Relaxed point defects in Li2MgZrO4 (Imm2)

Each is one defect in a periodic cell, named by the atoms that it adds and removes. Nearby atoms may have rearranged, and its site needn't be the most stable one. Unless it was free, the lattice is the bulk crystal's, which may come from another functional.

One O vacancy (Li24Mg12O47Zr12), relaxed in r2SCAN:
95
Lattice="-6.3007 6.2892 -4.5472 -6.3007 -6.2892 -4.5472 8.4009 0 18.1888" pbc="T T T"
Zr -10.497 -0.006 -6.858
O -10.492 -0.01 -4.807
Mg -8.385 0.003 -4.559
O -8.356 -2.055 -4.292
O -8.403 2.052 -4.297
Li -6.301 -4.273 -2.631
Li -6.302 4.19 -2.588
O -4.226 -4.188 -2.459
O -4.199 4.189 -2.461
Zr -4.234 -2.096 -2.255
O -8.372 -0.007 -2.311
O -4.228 -0.007 -2.309
Zr -4.199 2.097 -2.247
O -6.3 2.12 -2.088
Li -6.3 0.069 -1.869
O -4.207 -2.143 -0.15
O -4.192 2.15 -0.141
Li -4.211 -4.258 -0.009
Mg -6.3 -2.17 -0.02
Mg -2.106 -2.161 -0.014
Li -8.39 -0.002 -0.008
Li -4.206 -0.003 -0.004
Mg -6.298 2.169 0.007
Mg -2.094 2.15 -0.008
Li -4.205 4.252 0.019
O -6.297 0.028 0.144
O -2.107 -0.004 0.127
Li -4.205 -2.101 1.966
Li -4.198 2.106 1.991
O -2.104 -2.101 2.083
O -2.076 2.101 2.089
Zr -6.303 -0.003 2.239
Zr -2.103 -0.007 2.235
Zr -2.102 -4.192 2.3
O -4.2 0.001 2.335
O 0.001 -0.01 2.326
Zr -2.069 4.195 2.29
O -4.199 -4.182 2.454
O -4.197 4.174 2.455
O -6.311 -0.009 4.294
O -2.098 -0.006 4.284
O -2.099 -4.145 4.405
O -2.093 4.147 4.398
Mg -4.201 -0.006 4.533
Mg 0.001 -0.007 4.54
Li -2.083 2.032 4.528
Li -2.099 -2.036 4.558
O -4.203 -2.056 4.791
O 0.004 -2.053 4.804
O -4.198 2.049 4.783
O 0.003 2.032 4.815
Li -2.098 -4.189 6.517
Li -2.098 4.188 6.502
O 0 4.19 6.627
O 0 -4.189 6.653
O -4.201 -0.006 6.77
O -0.001 -0.003 6.798
Zr 0.003 -2.095 6.857
Zr -0.002 2.094 6.852
O -2.101 -2.113 6.998
O -2.101 2.111 6.997
Li -2.097 -0.005 7.171
Li 2.101 -0.01 7.174
O 0 -2.142 8.96
O -0.007 2.146 8.962
Li -0.007 -4.261 9.089
Mg -2.104 -2.159 9.088
Mg 2.108 -2.162 9.081
Li -0.005 0.001 9.089
Mg -2.111 2.151 9.087
Mg 2.101 2.16 9.086
Li 0.003 4.255 9.118
O -2.1 -0.004 9.223
O 2.104 -0.001 9.211
Li 0.003 -2.101 11.04
Li -0.005 2.108 11.057
O 2.101 -2.102 11.186
O 2.101 2.099 11.175
Zr 2.101 0.004 11.313
Zr 2.101 -4.204 11.379
O -0.001 0.002 11.413
O 4.2 -0.004 11.417
Zr 2.097 4.191 11.39
O -0.001 -4.184 11.537
O -0.003 4.174 11.545
O 2.099 0.018 13.354
O 2.098 -4.184 13.48
O 2.099 4.149 13.497
Li 2.099 -2.035 13.554
Mg 4.183 0.001 13.631
Li 2.1 2.035 13.632
Li 2.1 6.278 13.625
O 4.154 -2.056 13.898
O 4.196 2.053 13.892
Li 6.296 -0.013 16.259
